Relaxed structures from a DFT study of an adlayer of CH on Si-terminated NiSi2(111)

They can include metastable forms and reference structures, such as a clean host or a free molecule. Learned potentials proposed many of the starting structures, and made any amorphous part.

A slab (C6H6Ni36Si72), relaxed in rev-vdW-DF2 with the first 54 atoms held:
120
Lattice="11.5344 0 0 -5.7672 9.9891 0 0 0 27.5" pbc="T T F"
Si 0 2.22 6
Si 3.845 2.22 6
Si 7.69 2.22 6
Si -1.922 5.55 6
Si 1.922 5.55 6
Si 5.767 5.55 6
Si -3.845 8.879 6
Si 0 8.879 6
Si 3.845 8.879 6
Ni 1.922 1.11 6.785
Ni 5.767 1.11 6.785
Ni 9.612 1.11 6.785
Ni 0 4.44 6.785
Ni 3.845 4.44 6.785
Ni 7.69 4.44 6.785
Ni -1.922 7.769 6.785
Ni 1.922 7.769 6.785
Ni 5.767 7.769 6.785
Si 0 0 7.57
Si 3.845 0 7.57
Si 7.69 0 7.57
Si -1.922 3.33 7.57
Si 1.922 3.33 7.57
Si 5.767 3.33 7.57
Si -3.845 6.659 7.57
Si 0 6.659 7.57
Si 3.845 6.659 7.57
Si 1.922 1.11 9.139
Si 5.767 1.11 9.139
Si 9.612 1.11 9.139
Si 0 4.44 9.139
Si 3.845 4.44 9.139
Si 7.69 4.44 9.139
Si -1.922 7.769 9.139
Si 1.922 7.769 9.139
Si 5.767 7.769 9.139
Ni 0 0 9.924
Ni 3.845 0 9.924
Ni 7.69 0 9.924
Ni -1.922 3.33 9.924
Ni 1.922 3.33 9.924
Ni 5.767 3.33 9.924
Ni -3.845 6.659 9.924
Ni 0 6.659 9.924
Ni 3.845 6.659 9.924
Si 0 2.22 10.709
Si 3.845 2.22 10.709
Si 7.69 2.22 10.709
Si -1.922 5.55 10.709
Si 1.922 5.55 10.709
Si 5.767 5.55 10.709
Si -3.845 8.879 10.709
Si 0 8.879 10.709
Si 3.845 8.879 10.709
Si 0.047 0.018 12.304
Si -1.878 3.28 12.298
Si 1.936 3.304 12.285
Si 5.773 3.303 12.282
Si 0.009 6.634 12.265
Si -3.832 6.659 12.281
Si 3.86 6.676 12.272
Si -1.914 9.963 12.276
Si 1.962 9.958 12.277
Ni 3.852 2.175 13.038
Ni 7.702 2.175 13.021
Ni -1.901 5.511 13.029
Ni 1.936 5.541 13.012
Ni 5.756 5.552 13.006
Ni 0.02 8.852 13.031
Ni -3.822 8.876 13.09
Ni 3.905 8.891 13.101
Ni 0.057 2.222 13.182
Si 3.852 4.399 13.826
Si 7.68 4.409 13.755
Si 1.959 7.761 13.844
Si 5.78 1.075 13.853
Si -1.906 7.733 13.871
Si 5.818 7.751 13.933
Si 1.958 1.086 14.019
Si 9.648 1.131 13.959
Si 0.026 4.443 13.955
Si 1.95 5.553 15.335
Si 7.736 2.141 15.4
Si -1.926 5.483 15.365
Si 5.759 5.551 15.36
Si 0.036 8.774 15.364
Si 3.884 2.148 15.453
Si -3.794 8.896 15.51
Si 3.926 8.943 15.494
Si 0.137 2.196 15.676
Ni 7.539 4.318 15.976
Ni 5.857 0.951 16.143
Ni 3.921 4.353 16.071
Ni -1.938 7.642 16.131
Ni 2.004 7.73 16.113
Ni 9.679 1.172 16.331
Ni -0.05 4.487 16.273
Ni 5.847 7.689 16.286
Ni 2.045 1.055 16.376
Si 5.739 3.141 16.837
Si 3.872 6.585 16.909
Si -3.68 6.384 17.045
Si 5.808 9.889 17.039
Si 1.983 9.963 17.046
Si 9.452 3.531 17.055
Si -1.741 9.843 17.1
C 1.149 2.798 17.279
Si 1.789 4.489 17.761
C 8.218 4.719 17.889
Si 0.291 7.388 17.899
C 3.514 5.092 17.953
C -1.359 8.256 18.01
H 0.466 2.446 18.078
C 0.324 5.544 18.144
C 1.806 8.425 18.074
H 7.627 4.389 18.753
H 4.144 4.794 18.799
H -0.446 5.168 18.831
H -2.015 7.937 18.833
H 2.615 8.144 18.762

A slab (C6H6Ni36Si72), relaxed in rev-vdW-DF2 with the first 54 atoms held:
120
Lattice="11.5344 0 0 -5.7672 9.9891 0 0 0 27.5" pbc="T T F"
Si 0 2.22 6
Si 3.845 2.22 6
Si 7.69 2.22 6
Si -1.922 5.55 6
Si 1.922 5.55 6
Si 5.767 5.55 6
Si -3.845 8.879 6
Si 0 8.879 6
Si 3.845 8.879 6
Ni 1.922 1.11 6.785
Ni 5.767 1.11 6.785
Ni 9.612 1.11 6.785
Ni 0 4.44 6.785
Ni 3.845 4.44 6.785
Ni 7.69 4.44 6.785
Ni -1.922 7.769 6.785
Ni 1.922 7.769 6.785
Ni 5.767 7.769 6.785
Si 0 0 7.57
Si 3.845 0 7.57
Si 7.69 0 7.57
Si -1.922 3.33 7.57
Si 1.922 3.33 7.57
Si 5.767 3.33 7.57
Si -3.845 6.659 7.57
Si 0 6.659 7.57
Si 3.845 6.659 7.57
Si 1.922 1.11 9.139
Si 5.767 1.11 9.139
Si 9.612 1.11 9.139
Si 0 4.44 9.139
Si 3.845 4.44 9.139
Si 7.69 4.44 9.139
Si -1.922 7.769 9.139
Si 1.922 7.769 9.139
Si 5.767 7.769 9.139
Ni 0 0 9.924
Ni 3.845 0 9.924
Ni 7.69 0 9.924
Ni -1.922 3.33 9.924
Ni 1.922 3.33 9.924
Ni 5.767 3.33 9.924
Ni -3.845 6.659 9.924
Ni 0 6.659 9.924
Ni 3.845 6.659 9.924
Si 0 2.22 10.709
Si 3.845 2.22 10.709
Si 7.69 2.22 10.709
Si -1.922 5.55 10.709
Si 1.922 5.55 10.709
Si 5.767 5.55 10.709
Si -3.845 8.879 10.709
Si 0 8.879 10.709
Si 3.845 8.879 10.709
Si 0.012 0.016 12.29
Si 7.7 0.014 12.272
Si -1.868 3.299 12.301
Si 1.941 3.296 12.291
Si 5.796 3.284 12.284
Si -3.817 6.631 12.282
Si 0.01 6.644 12.276
Si 3.865 6.647 12.279
Si -1.929 9.962 12.27
Ni 3.865 2.167 13.043
Ni 1.935 5.529 13.006
Ni 5.793 5.505 13.016
Ni -3.855 8.866 13.049
Ni 0.005 8.881 13.027
Ni 3.836 8.889 13.012
Ni 7.738 2.218 13.109
Ni -1.883 5.514 13.062
Ni 0.056 2.205 13.17
Si 3.856 4.387 13.824
Si -1.92 7.741 13.849
Si 5.739 7.741 13.796
Si 1.922 7.757 13.82
Si 5.793 1.09 13.888
Si 7.733 4.451 13.928
Si 1.974 1.085 14.002
Si 9.674 1.093 13.97
Si 0.022 4.419 13.961
Si 1.935 5.513 15.323
Si 5.795 5.476 15.367
Si -0.023 8.814 15.369
Si -3.879 8.856 15.385
Si 3.805 8.943 15.398
Si 3.916 2.114 15.485
Si 7.787 2.221 15.489
Si -1.844 5.529 15.496
Si 0.149 2.197 15.687
Ni 5.56 7.649 16.035
Ni 3.931 4.314 16.066
Ni -2.015 7.737 16.1
Ni 1.897 7.716 16.084
Ni 5.915 1.015 16.181
Ni 0.018 4.438 16.282
Ni 7.687 4.501 16.27
Ni 2.061 0.989 16.357
Ni 9.752 1.066 16.355
Si 3.732 6.542 16.8
Si 5.802 3.231 16.902
Si 9.555 3.326 16.976
Si 7.57 6.822 16.992
Si -1.698 9.892 17.135
Si 2.002 9.932 17.058
Si -5.539 9.669 17.15
C 1.191 2.725 17.317
Si 1.787 4.433 17.809
C 3.496 5.094 17.93
Si 0.305 7.364 17.881
C 6.343 7.955 17.911
C -1.33 8.261 17.982
H 0.488 2.374 18.099
C 0.313 5.511 18.14
C 1.831 8.38 18.07
H 2.663 8.074 18.719
H 4.151 4.868 18.778
H -0.477 5.142 18.812
H 5.802 7.602 18.798
H -1.994 7.951 18.803

A slab (C9H9Ni36Si72), relaxed in rev-vdW-DF2 with the first 54 atoms held:
126
Lattice="11.5344 0 0 -5.7672 9.9891 0 0 0 27.5" pbc="T T F"
Si 0 2.22 6
Si 3.845 2.22 6
Si 7.69 2.22 6
Si -1.922 5.55 6
Si 1.922 5.55 6
Si 5.767 5.55 6
Si -3.845 8.879 6
Si 0 8.879 6
Si 3.845 8.879 6
Ni 1.922 1.11 6.785
Ni 5.767 1.11 6.785
Ni 9.612 1.11 6.785
Ni 0 4.44 6.785
Ni 3.845 4.44 6.785
Ni 7.69 4.44 6.785
Ni -1.922 7.769 6.785
Ni 1.922 7.769 6.785
Ni 5.767 7.769 6.785
Si 0 0 7.57
Si 3.845 0 7.57
Si 7.69 0 7.57
Si -1.922 3.33 7.57
Si 1.922 3.33 7.57
Si 5.767 3.33 7.57
Si -3.845 6.659 7.57
Si 0 6.659 7.57
Si 3.845 6.659 7.57
Si 1.922 1.11 9.139
Si 5.767 1.11 9.139
Si 9.612 1.11 9.139
Si 0 4.44 9.139
Si 3.845 4.44 9.139
Si 7.69 4.44 9.139
Si -1.922 7.769 9.139
Si 1.922 7.769 9.139
Si 5.767 7.769 9.139
Ni 0 0 9.924
Ni 3.845 0 9.924
Ni 7.69 0 9.924
Ni -1.922 3.33 9.924
Ni 1.922 3.33 9.924
Ni 5.767 3.33 9.924
Ni -3.845 6.659 9.924
Ni 0 6.659 9.924
Ni 3.845 6.659 9.924
Si 0 2.22 10.709
Si 3.845 2.22 10.709
Si 7.69 2.22 10.709
Si -1.922 5.55 10.709
Si 1.922 5.55 10.709
Si 5.767 5.55 10.709
Si -3.845 8.879 10.709
Si 0 8.879 10.709
Si 3.845 8.879 10.709
Si 3.913 0.005 12.291
Si 1.958 3.32 12.296
Si 5.778 3.291 12.285
Si 9.595 3.325 12.266
Si 0.086 6.636 12.34
Si 3.844 6.566 12.312
Si -3.835 6.67 12.251
Si 1.941 9.941 12.279
Si 5.756 9.975 12.256
Ni -0.016 2.213 12.974
Ni 5.823 5.509 13.035
Ni -1.915 5.577 12.977
Ni 3.868 8.8 13.028
Ni -3.834 8.925 12.984
Ni 3.879 2.206 13.089
Ni 7.691 2.165 13.069
Ni 0.057 8.863 13.109
Ni 1.974 5.458 13.266
Si 1.909 1.168 13.848
Si 5.837 7.73 13.85
Si -1.924 7.826 13.817
Si 9.614 1.017 13.87
Si -0.044 4.419 13.882
Si 7.737 4.383 13.86
Si 5.766 1.067 14.012
Si 1.946 7.71 14.048
Si 3.964 4.385 14.089
Si -0.137 2.227 15.264
Si -2.016 5.715 15.256
Si 3.925 8.734 15.348
Si -3.852 9.004 15.292
Si 7.695 2.105 15.442
Si 5.92 5.519 15.384
Si 3.901 2.176 15.554
Si 0.09 8.806 15.607
Si 1.937 5.377 15.725
Ni 9.63 1.05 16.147
Ni 1.739 1.254 16.096
Ni -0.404 4.424 16.115
Ni 5.938 7.8 16.125
Ni -2.022 7.95 16.093
Ni 7.867 4.479 16.154
Ni 5.781 0.971 16.349
Ni 1.774 7.515 16.376
Ni 4.3 4.315 16.462
Si 3.556 0.057 17.034
Si -0.361 6.542 16.985
Si 1.165 3.056 17.268
Si 6.201 3.107 17.252
C 2.493 4.335 17.255
C 1.157 9.43 17.281
Si 9.472 2.915 17.405
Si -3.534 6.409 17.367
Si -5.437 9.714 17.355
Si 4.665 6.381 17.503
Si 3 9.181 17.628
C 10.209 0.316 17.999
C 1.961 0.413 17.986
C -0.435 3.556 18.028
C 7.851 3.592 18.031
C -1.884 7.022 17.974
C 6.352 7.001 18.031
C 3.125 7.356 17.977
H 2.341 5.022 18.105
H 0.552 9.111 18.151
H 2.567 6.976 18.849
H 10.217 0.935 18.907
H 1.983 1.023 18.9
H -0.426 4.249 18.881
H 7.86 4.207 18.943
H -1.833 7.681 18.851
H 6.386 7.655 18.917

A slab (C9H9Ni36Si72), relaxed in rev-vdW-DF2 with the first 54 atoms held:
126
Lattice="11.5344 0 0 -5.7672 9.9891 0 0 0 27.5" pbc="T T F"
Si 0 2.22 6
Si 3.845 2.22 6
Si 7.69 2.22 6
Si -1.922 5.55 6
Si 1.922 5.55 6
Si 5.767 5.55 6
Si -3.845 8.879 6
Si 0 8.879 6
Si 3.845 8.879 6
Ni 1.922 1.11 6.785
Ni 5.767 1.11 6.785
Ni 9.612 1.11 6.785
Ni 0 4.44 6.785
Ni 3.845 4.44 6.785
Ni 7.69 4.44 6.785
Ni -1.922 7.769 6.785
Ni 1.922 7.769 6.785
Ni 5.767 7.769 6.785
Si 0 0 7.57
Si 3.845 0 7.57
Si 7.69 0 7.57
Si -1.922 3.33 7.57
Si 1.922 3.33 7.57
Si 5.767 3.33 7.57
Si -3.845 6.659 7.57
Si 0 6.659 7.57
Si 3.845 6.659 7.57
Si 1.922 1.11 9.139
Si 5.767 1.11 9.139
Si 9.612 1.11 9.139
Si 0 4.44 9.139
Si 3.845 4.44 9.139
Si 7.69 4.44 9.139
Si -1.922 7.769 9.139
Si 1.922 7.769 9.139
Si 5.767 7.769 9.139
Ni 0 0 9.924
Ni 3.845 0 9.924
Ni 7.69 0 9.924
Ni -1.922 3.33 9.924
Ni 1.922 3.33 9.924
Ni 5.767 3.33 9.924
Ni -3.845 6.659 9.924
Ni 0 6.659 9.924
Ni 3.845 6.659 9.924
Si 0 2.22 10.709
Si 3.845 2.22 10.709
Si 7.69 2.22 10.709
Si -1.922 5.55 10.709
Si 1.922 5.55 10.709
Si 5.767 5.55 10.709
Si -3.845 8.879 10.709
Si 0 8.879 10.709
Si 3.845 8.879 10.709
Si 1.947 3.318 12.294
Si 5.764 3.305 12.274
Si -1.931 3.352 12.268
Si 0.096 6.645 12.34
Si 3.845 6.58 12.305
Si -3.816 6.665 12.258
Si -1.862 9.986 12.292
Si 1.933 9.97 12.276
Si 5.759 9.973 12.264
Ni -0.029 2.214 12.978
Ni 7.683 2.21 13.038
Ni 5.823 5.515 13.024
Ni -1.885 5.596 13.022
Ni 3.847 8.821 13.022
Ni -3.828 8.904 12.982
Ni 3.871 2.204 13.089
Ni 0.054 8.88 13.112
Ni 1.989 5.454 13.254
Si 1.899 1.134 13.82
Si 9.6 1.061 13.818
Si 5.823 7.739 13.814
Si -0.009 4.423 13.934
Si 7.751 4.421 13.873
Si -1.913 7.852 13.897
Si 5.786 1.092 13.978
Si 1.923 7.706 14.018
Si 3.973 4.401 14.088
Si -0.117 2.261 15.29
Si -1.935 5.713 15.32
Si 3.855 8.768 15.336
Si -3.829 8.943 15.327
Si 7.676 2.195 15.403
Si 5.92 5.527 15.374
Si 3.901 2.2 15.481
Si 0.091 8.846 15.611
Si 1.987 5.364 15.733
Ni 1.682 1.141 16.05
Ni 9.565 1.114 16.068
Ni 5.854 7.78 16.059
Ni -0.296 4.416 16.202
Ni 7.875 4.542 16.165
Ni -1.992 8.037 16.211
Ni 5.809 1.047 16.306
Ni 1.809 7.533 16.35
Ni 4.306 4.324 16.458
Si 5.667 9.9 16.798
Si 3.637 0.306 17.079
Si -0.337 6.556 17.055
C 2.461 4.268 17.225
Si 6.251 3.151 17.281
C 1.085 9.452 17.281
Si 9.554 2.893 17.438
Si -3.521 6.486 17.372
Si 4.669 6.399 17.529
Si 1.4 2.789 17.599
Si 2.89 9.166 17.685
C 10.042 0.369 17.947
C 2.234 1.149 18.046
C 7.934 3.619 18.02
C -1.864 7.051 18.039
C 6.35 7.066 17.996
C 3.1 7.346 18.014
C -0.315 3.423 18.065
H 2.337 4.964 18.076
H 0.438 9.112 18.11
H 1.705 0.509 18.772
H 2.516 6.899 18.833
H 6.362 7.817 18.802
H 10.184 0.922 18.882
H -0.329 4.124 18.915
H 7.956 4.233 18.933
H -1.809 7.673 18.941

A slab (C9H9Ni36Si72), relaxed in rev-vdW-DF2 with the first 54 atoms held:
126
Lattice="11.5344 0 0 -5.7672 9.9891 0 0 0 27.5" pbc="T T F"
Si 0 2.22 6
Si 3.845 2.22 6
Si 7.69 2.22 6
Si -1.922 5.55 6
Si 1.922 5.55 6
Si 5.767 5.55 6
Si -3.845 8.879 6
Si 0 8.879 6
Si 3.845 8.879 6
Ni 1.922 1.11 6.785
Ni 5.767 1.11 6.785
Ni 9.612 1.11 6.785
Ni 0 4.44 6.785
Ni 3.845 4.44 6.785
Ni 7.69 4.44 6.785
Ni -1.922 7.769 6.785
Ni 1.922 7.769 6.785
Ni 5.767 7.769 6.785
Si 0 0 7.57
Si 3.845 0 7.57
Si 7.69 0 7.57
Si -1.922 3.33 7.57
Si 1.922 3.33 7.57
Si 5.767 3.33 7.57
Si -3.845 6.659 7.57
Si 0 6.659 7.57
Si 3.845 6.659 7.57
Si 1.922 1.11 9.139
Si 5.767 1.11 9.139
Si 9.612 1.11 9.139
Si 0 4.44 9.139
Si 3.845 4.44 9.139
Si 7.69 4.44 9.139
Si -1.922 7.769 9.139
Si 1.922 7.769 9.139
Si 5.767 7.769 9.139
Ni 0 0 9.924
Ni 3.845 0 9.924
Ni 7.69 0 9.924
Ni -1.922 3.33 9.924
Ni 1.922 3.33 9.924
Ni 5.767 3.33 9.924
Ni -3.845 6.659 9.924
Ni 0 6.659 9.924
Ni 3.845 6.659 9.924
Si 0 2.22 10.709
Si 3.845 2.22 10.709
Si 7.69 2.22 10.709
Si -1.922 5.55 10.709
Si 1.922 5.55 10.709
Si 5.767 5.55 10.709
Si -3.845 8.879 10.709
Si 0 8.879 10.709
Si 3.845 8.879 10.709
Si 0.033 0.044 12.317
Si -1.87 3.321 12.294
Si 1.935 3.32 12.281
Si 5.786 3.291 12.28
Si -0.024 6.638 12.273
Si 3.825 6.659 12.277
Si 7.681 6.658 12.287
Si -1.918 9.967 12.275
Si 1.962 9.982 12.276
Ni 3.866 2.18 13.044
Ni 7.744 2.211 13.038
Ni 5.732 5.525 12.989
Ni 1.888 5.556 13.047
Ni 0.018 8.868 13.005
Ni 3.88 8.877 13.025
Ni 0.053 2.268 13.123
Ni -1.949 5.539 13.072
Ni -3.829 8.882 13.077
Si 3.795 4.404 13.839
Si 5.828 1.088 13.861
Si 7.639 4.427 13.886
Si 5.778 7.741 13.873
Si -1.882 7.759 13.94
Si 1.936 7.81 13.885
Si 1.93 1.128 14.018
Si 9.715 1.103 13.975
Si -0.064 4.446 14.077
Si 5.654 5.472 15.315
Si 3.915 2.104 15.399
Si 7.826 2.181 15.383
Si -2.079 5.52 15.438
Si 1.815 5.6 15.376
Si -0.002 8.845 15.374
Si -3.788 8.872 15.419
Si 3.92 8.889 15.422
Si 0.149 2.295 15.789
Ni 5.984 1.025 16.116
Ni 3.772 4.324 16.083
Ni 1.957 7.803 16.147
Ni 7.421 4.331 16.164
Ni 5.726 7.562 16.151
Ni -1.961 7.673 16.229
Ni 9.874 0.97 16.265
Ni 2.101 1.05 16.362
Ni -0.264 4.556 16.453
Si 3.764 6.572 16.843
Si 5.547 3.188 16.959
Si -5.367 9.617 17.219
Si 7.849 0.491 17.388
C 0.988 2.975 17.398
Si -3.683 6.736 17.417
Si 4.114 0.389 17.469
Si 9.204 3.666 17.453
Si 1.653 4.666 17.848
Si 0.318 7.705 17.908
C 5.368 1.67 18.019
C 9.066 1.827 17.988
C 3.428 5.14 17.957
C 6.498 7.912 18.013
C -1.355 8.574 17.981
C 1.877 8.729 18.044
C 8.011 4.993 18.075
H 0.406 2.499 18.206
C 0.275 5.84 18.228
H 2.659 8.367 18.731
H 4.044 4.859 18.82
H 5.986 1.504 18.912
H 9.653 1.569 18.884
H 7.353 4.715 18.913
H 5.909 7.603 18.888
H -1.947 8.272 18.863
H -0.498 5.544 18.953

A slab (C9H9Ni36Si72), relaxed in rev-vdW-DF2 with the first 54 atoms held:
126
Lattice="11.5344 0 0 -5.7672 9.9891 0 0 0 27.5" pbc="T T F"
Si 0 2.22 6
Si 3.845 2.22 6
Si 7.69 2.22 6
Si -1.922 5.55 6
Si 1.922 5.55 6
Si 5.767 5.55 6
Si -3.845 8.879 6
Si 0 8.879 6
Si 3.845 8.879 6
Ni 1.922 1.11 6.785
Ni 5.767 1.11 6.785
Ni 9.612 1.11 6.785
Ni 0 4.44 6.785
Ni 3.845 4.44 6.785
Ni 7.69 4.44 6.785
Ni -1.922 7.769 6.785
Ni 1.922 7.769 6.785
Ni 5.767 7.769 6.785
Si 0 0 7.57
Si 3.845 0 7.57
Si 7.69 0 7.57
Si -1.922 3.33 7.57
Si 1.922 3.33 7.57
Si 5.767 3.33 7.57
Si -3.845 6.659 7.57
Si 0 6.659 7.57
Si 3.845 6.659 7.57
Si 1.922 1.11 9.139
Si 5.767 1.11 9.139
Si 9.612 1.11 9.139
Si 0 4.44 9.139
Si 3.845 4.44 9.139
Si 7.69 4.44 9.139
Si -1.922 7.769 9.139
Si 1.922 7.769 9.139
Si 5.767 7.769 9.139
Ni 0 0 9.924
Ni 3.845 0 9.924
Ni 7.69 0 9.924
Ni -1.922 3.33 9.924
Ni 1.922 3.33 9.924
Ni 5.767 3.33 9.924
Ni -3.845 6.659 9.924
Ni 0 6.659 9.924
Ni 3.845 6.659 9.924
Si 0 2.22 10.709
Si 3.845 2.22 10.709
Si 7.69 2.22 10.709
Si -1.922 5.55 10.709
Si 1.922 5.55 10.709
Si 5.767 5.55 10.709
Si -3.845 8.879 10.709
Si 0 8.879 10.709
Si 3.845 8.879 10.709
Si 0.045 0.046 12.305
Si 7.729 0.011 12.277
Si -1.866 3.311 12.3
Si 1.941 3.303 12.294
Si 5.776 3.292 12.286
Si 0.002 6.617 12.269
Si -3.838 6.657 12.287
Si 3.848 6.688 12.275
Si -1.898 9.94 12.275
Ni 7.73 2.236 13.046
Ni 5.741 5.532 12.983
Ni 1.946 5.556 13.029
Ni 0.049 8.825 12.999
Ni 3.885 8.92 13.049
Ni 3.858 2.141 13.051
Ni -1.937 5.528 13.06
Ni -3.819 8.883 13.075
Ni 0.062 2.241 13.166
Si 5.827 1.054 13.831
Si 3.832 4.369 13.829
Si 7.645 4.433 13.909
Si 5.798 7.747 13.865
Si -1.879 7.766 13.928
Si 1.975 7.799 13.895
Si 9.654 1.189 14.017
Si 0.005 4.458 13.967
Si 1.927 1.086 14.083
Si 5.665 5.524 15.302
Si 1.924 5.581 15.349
Si 3.845 2.059 15.429
Si -2.001 5.538 15.389
Si 0.029 8.785 15.38
Si -3.806 8.853 15.45
Si 3.968 9.003 15.374
Si 7.706 2.238 15.469
Si 0.148 2.215 15.752
Ni 5.886 0.956 16.034
Ni 3.851 4.259 16.065
Ni 5.719 7.648 16.139
Ni 7.402 4.443 16.195
Ni -1.931 7.653 16.205
Ni 2.06 7.787 16.182
Ni -0.069 4.571 16.27
Ni 9.628 1.344 16.378
Ni 2.048 0.984 16.485
Si 3.834 6.497 16.844
Si 5.623 3.106 16.952
Si -2.103 3.646 17.072
C 1.105 2.801 17.358
Si -3.539 6.548 17.402
Si 4.16 0.315 17.51
Si -5.255 9.443 17.53
Si 2.917 9.67 17.564
Si 1.72 4.521 17.801
Si 0.28 7.528 17.849
C 3.478 5.052 17.938
C 5.44 1.583 17.994
C 8.278 4.801 18.031
C 6.622 7.668 18.035
C -1.338 8.481 17.989
C 10.391 0.205 18.057
H 0.394 2.461 18.135
C 0.282 5.658 18.114
C 1.898 8.329 18.246
H 6.185 1.332 18.762
H 4.09 4.755 18.798
H -0.527 5.308 18.771
H 7.75 4.443 18.925
H 6.008 7.27 18.858
H 2.503 7.731 18.949
H -1.937 8.175 18.865
H 10.438 0.833 18.961

A slab (C11H11Ni36Si72), relaxed in rev-vdW-DF2 with the first 54 atoms held:
130
Lattice="11.5344 0 0 -5.7672 9.9891 0 0 0 27.5" pbc="T T F"
Si 0 2.22 6
Si 3.845 2.22 6
Si 7.69 2.22 6
Si -1.922 5.55 6
Si 1.922 5.55 6
Si 5.767 5.55 6
Si -3.845 8.879 6
Si 0 8.879 6
Si 3.845 8.879 6
Ni 1.922 1.11 6.785
Ni 5.767 1.11 6.785
Ni 9.612 1.11 6.785
Ni 0 4.44 6.785
Ni 3.845 4.44 6.785
Ni 7.69 4.44 6.785
Ni -1.922 7.769 6.785
Ni 1.922 7.769 6.785
Ni 5.767 7.769 6.785
Si 0 0 7.57
Si 3.845 0 7.57
Si 7.69 0 7.57
Si -1.922 3.33 7.57
Si 1.922 3.33 7.57
Si 5.767 3.33 7.57
Si -3.845 6.659 7.57
Si 0 6.659 7.57
Si 3.845 6.659 7.57
Si 1.922 1.11 9.139
Si 5.767 1.11 9.139
Si 9.612 1.11 9.139
Si 0 4.44 9.139
Si 3.845 4.44 9.139
Si 7.69 4.44 9.139
Si -1.922 7.769 9.139
Si 1.922 7.769 9.139
Si 5.767 7.769 9.139
Ni 0 0 9.924
Ni 3.845 0 9.924
Ni 7.69 0 9.924
Ni -1.922 3.33 9.924
Ni 1.922 3.33 9.924
Ni 5.767 3.33 9.924
Ni -3.845 6.659 9.924
Ni 0 6.659 9.924
Ni 3.845 6.659 9.924
Si 0 2.22 10.709
Si 3.845 2.22 10.709
Si 7.69 2.22 10.709
Si -1.922 5.55 10.709
Si 1.922 5.55 10.709
Si 5.767 5.55 10.709
Si -3.845 8.879 10.709
Si 0 8.879 10.709
Si 3.845 8.879 10.709
Si 7.727 0.015 12.28
Si 1.942 3.302 12.275
Si 5.794 3.304 12.272
Si -1.885 3.368 12.274
Si 3.833 6.606 12.28
Si 7.688 6.645 12.263
Si 0.043 6.678 12.318
Si -1.886 9.964 12.287
Si 5.766 9.975 12.261
Ni 0.018 2.2 13.027
Ni 3.869 2.182 13.046
Ni 7.754 2.26 13.036
Ni 5.767 5.507 13.043
Ni 3.863 8.83 13.027
Ni -3.863 8.867 13
Ni 1.928 5.488 13.109
Ni -1.909 5.606 13.065
Ni 0.067 8.911 13.098
Si 1.929 1.089 13.901
Si 9.612 1.068 13.908
Si 5.851 1.15 13.924
Si -0.029 4.42 13.926
Si 5.799 7.7 13.905
Si -1.913 7.874 13.908
Si 3.852 4.396 13.95
Si 7.713 4.481 13.972
Si 1.936 7.719 13.963
Si -0.063 2.177 15.343
Si 3.927 8.764 15.332
Si -3.937 8.866 15.349
Si 3.92 2.2 15.373
Si 7.799 2.37 15.4
Si 5.735 5.449 15.395
Si -1.967 5.718 15.393
Si 1.908 5.418 15.525
Si 0.124 8.971 15.527
Ni 1.908 1.01 16.181
Ni 9.597 1.111 16.177
Ni 6.042 1.187 16.203
Ni 3.827 4.319 16.237
Ni -0.154 4.514 16.199
Ni 5.798 7.623 16.199
Ni -1.915 8.23 16.19
Ni 7.754 4.713 16.304
Ni 1.775 7.547 16.258
Si 3.965 0.448 17.044
Si -0.279 6.674 16.959
C 1.919 4.242 17.086
C 1.229 9.473 17.106
Si 9.176 2.993 17.438
Si -3.423 6.863 17.395
Si 4.431 6.316 17.476
Si 0.881 2.768 17.579
Si 3.004 9.102 17.58
Si 5.804 3.205 17.845
Si -5.375 9.653 17.824
H 1.918 4.969 17.918
H 0.565 9.209 17.949
C 10.152 0.251 17.986
C -0.726 3.614 18.009
C -1.698 7.255 18.018
C 2.957 7.301 18
C 5.158 1.475 18.078
C 7.594 3.66 18.131
C 4.638 4.61 18.142
C 6.652 7.861 18.097
C 1.473 1.119 18.189
H 5.721 0.924 18.845
H -0.722 4.333 18.842
H 10.055 0.884 18.883
H 2.285 1.052 18.924
H 3.877 4.349 18.894
H 2.379 6.95 18.868
H -1.564 7.874 18.914
H 7.723 4.316 19.007
H 6.159 7.405 18.974
